Relaxed surfaces of NiSnO3 (Pna21)

Miller indices refer to the conventional cell with roughly a = 5.3 Å, b = 5.2 Å, c = 7.6 Å. A slab's termination, or an adsorbate's site, needn't be the most stable one. Unless it was free, the lattice is the bulk crystal's, which may come from another functional.

A (100) slab with OH added as an adsorbate (1 H, 8 Ni, 25 O and 8 Sn atoms, net moment 1 μB), relaxed in r2SCAN with the first 29 atoms held:
42
Lattice="5.2552 0 0 0 7.5212 0 0 0 25.0286" pbc="T T F"
O 1.231 3.326 5.807
O 0.779 6.461 6.687
O 3.506 4.968 6.801
Ni 0.166 4.529 6.89
Sn 2.637 3.047 7.088
Ni 0.137 0.77 7.21
Sn 2.555 6.541 7.549
O 1.987 1.112 7.69
O 4.522 2.577 7.689
O 4.159 7.496 8.503
O 1.502 3.887 8.554
O 1.858 6.43 9.478
O 4.406 4.945 9.555
Ni 2.582 0.857 9.747
Sn 5.198 3.034 9.68
Sn 5.184 6.7 10.123
Ni 2.554 4.613 10.162
O 0.655 1.202 10.33
O 3.3 2.664 10.439
O 3.643 0.045 11.26
O 1.015 3.806 11.268
O 0.672 6.424 12.09
O 3.283 4.963 12.199
Ni 5.181 0.853 12.367
Sn 2.556 2.939 12.406
Ni 5.209 4.617 12.782
Sn 2.57 6.795 12.849
O 1.778 1.184 12.974
O 4.486 2.669 13.051
O 4.097 0.147 13.986
O 1.506 3.766 13.951
O 4.473 4.916 14.779
O 1.9 6.344 14.842
Sn 0.01 2.884 15.077
Ni 2.642 4.454 15.401
Sn 5.247 6.744 15.374
Ni 2.804 0.788 15.608
O 0.892 1.134 15.687
O 3.413 2.59 15.793
O 1.053 3.996 16.543
O 3.855 7.26 16.688
H 1.351 3.455 17.284

A (100) slab (8 Ni, 24 O and 8 Sn atoms), relaxed in r2SCAN with the first 29 atoms held:
40
Lattice="5.2552 0 0 0 7.5212 0 0 0 25.0286" pbc="T T F"
O 1.231 3.326 5.807
O 0.779 6.461 6.687
O 3.506 4.968 6.801
Ni 0.166 4.529 6.89
Sn 2.637 3.047 7.088
Ni 0.137 0.77 7.21
Sn 2.555 6.541 7.549
O 1.987 1.112 7.69
O 4.522 2.577 7.689
O 4.159 7.496 8.503
O 1.502 3.887 8.554
O 1.858 6.43 9.478
O 4.406 4.945 9.555
Ni 2.582 0.857 9.747
Sn 5.198 3.034 9.68
Sn 5.184 6.7 10.123
Ni 2.554 4.613 10.162
O 0.655 1.202 10.33
O 3.3 2.664 10.439
O 3.643 0.045 11.26
O 1.015 3.806 11.268
O 0.672 6.424 12.09
O 3.283 4.963 12.199
Ni 5.181 0.853 12.367
Sn 2.556 2.939 12.406
Ni 5.209 4.617 12.782
Sn 2.57 6.795 12.849
O 1.778 1.184 12.974
O 4.486 2.669 13.051
O 4.13 0.126 13.975
O 1.531 3.737 14.025
O 4.614 4.873 14.837
O 1.894 6.338 14.84
Sn 5.184 2.781 14.98
Ni 2.764 4.529 15.319
Sn 0.01 6.807 15.44
Ni 2.794 0.764 15.636
O 0.878 1.208 15.729
O 3.406 2.698 15.841
O 3.86 7.082 16.723

A (100) slab (8 Ni, 24 O and 8 Sn atoms), relaxed in HSE06+D4 with the first 29 atoms held:
40
Lattice="5.2552 0 0 0 7.5212 0 0 0 25.0286" pbc="T T F"
O 1.231 3.326 5.807
O 0.779 6.461 6.687
O 3.506 4.968 6.801
Ni 0.166 4.529 6.89
Sn 2.637 3.047 7.088
Ni 0.137 0.77 7.21
Sn 2.555 6.541 7.549
O 1.987 1.112 7.69
O 4.522 2.577 7.689
O 4.159 7.496 8.503
O 1.502 3.887 8.554
O 1.858 6.43 9.478
O 4.406 4.945 9.555
Ni 2.582 0.857 9.747
Sn 5.198 3.034 9.68
Sn 5.184 6.7 10.123
Ni 2.554 4.613 10.162
O 0.655 1.202 10.33
O 3.3 2.664 10.439
O 3.643 0.045 11.26
O 1.015 3.806 11.268
O 0.672 6.424 12.09
O 3.283 4.963 12.199
Ni 5.181 0.853 12.367
Sn 2.556 2.939 12.406
Ni 5.209 4.617 12.782
Sn 2.57 6.795 12.849
O 1.778 1.184 12.974
O 4.486 2.669 13.051
O 4.124 0.115 13.955
O 1.548 3.708 14.03
O 4.644 4.869 14.822
O 1.889 6.313 14.808
Sn 5.2 2.773 14.948
Ni 2.791 4.53 15.298
Sn 0.022 6.806 15.382
Ni 2.822 0.794 15.71
O 0.887 1.205 15.683
O 3.458 2.71 15.849
O 3.921 7.066 16.702

A (100) slab with OH added as an adsorbate (1 H, 8 Ni, 25 O and 8 Sn atoms, net moment 1 μB), relaxed in HSE06+D4 with the first 29 atoms held:
42
Lattice="5.2552 0 0 0 7.5212 0 0 0 25.0286" pbc="T T F"
O 1.231 3.326 5.807
O 0.779 6.461 6.687
O 3.506 4.968 6.801
Ni 0.166 4.529 6.89
Sn 2.637 3.047 7.088
Ni 0.137 0.77 7.21
Sn 2.555 6.541 7.549
O 1.987 1.112 7.69
O 4.522 2.577 7.689
O 4.159 7.496 8.503
O 1.502 3.887 8.554
O 1.858 6.43 9.478
O 4.406 4.945 9.555
Ni 2.582 0.857 9.747
Sn 5.198 3.034 9.68
Sn 5.184 6.7 10.123
Ni 2.554 4.613 10.162
O 0.655 1.202 10.33
O 3.3 2.664 10.439
O 3.643 0.045 11.26
O 1.015 3.806 11.268
O 0.672 6.424 12.09
O 3.283 4.963 12.199
Ni 5.181 0.853 12.367
Sn 2.556 2.939 12.406
Ni 5.209 4.617 12.782
Sn 2.57 6.795 12.849
O 1.778 1.184 12.974
O 4.486 2.669 13.051
O 1.511 3.75 13.947
O 4.077 0.139 13.991
O 4.492 4.919 14.797
O 1.897 6.358 14.83
Sn 0.023 2.862 15.048
Sn 5.25 6.741 15.331
Ni 2.645 4.438 15.401
Ni 2.812 0.766 15.582
O 0.904 1.111 15.658
O 3.444 2.546 15.759
O 1.054 3.932 16.538
O 3.862 7.277 16.649
H 1.342 3.372 17.263
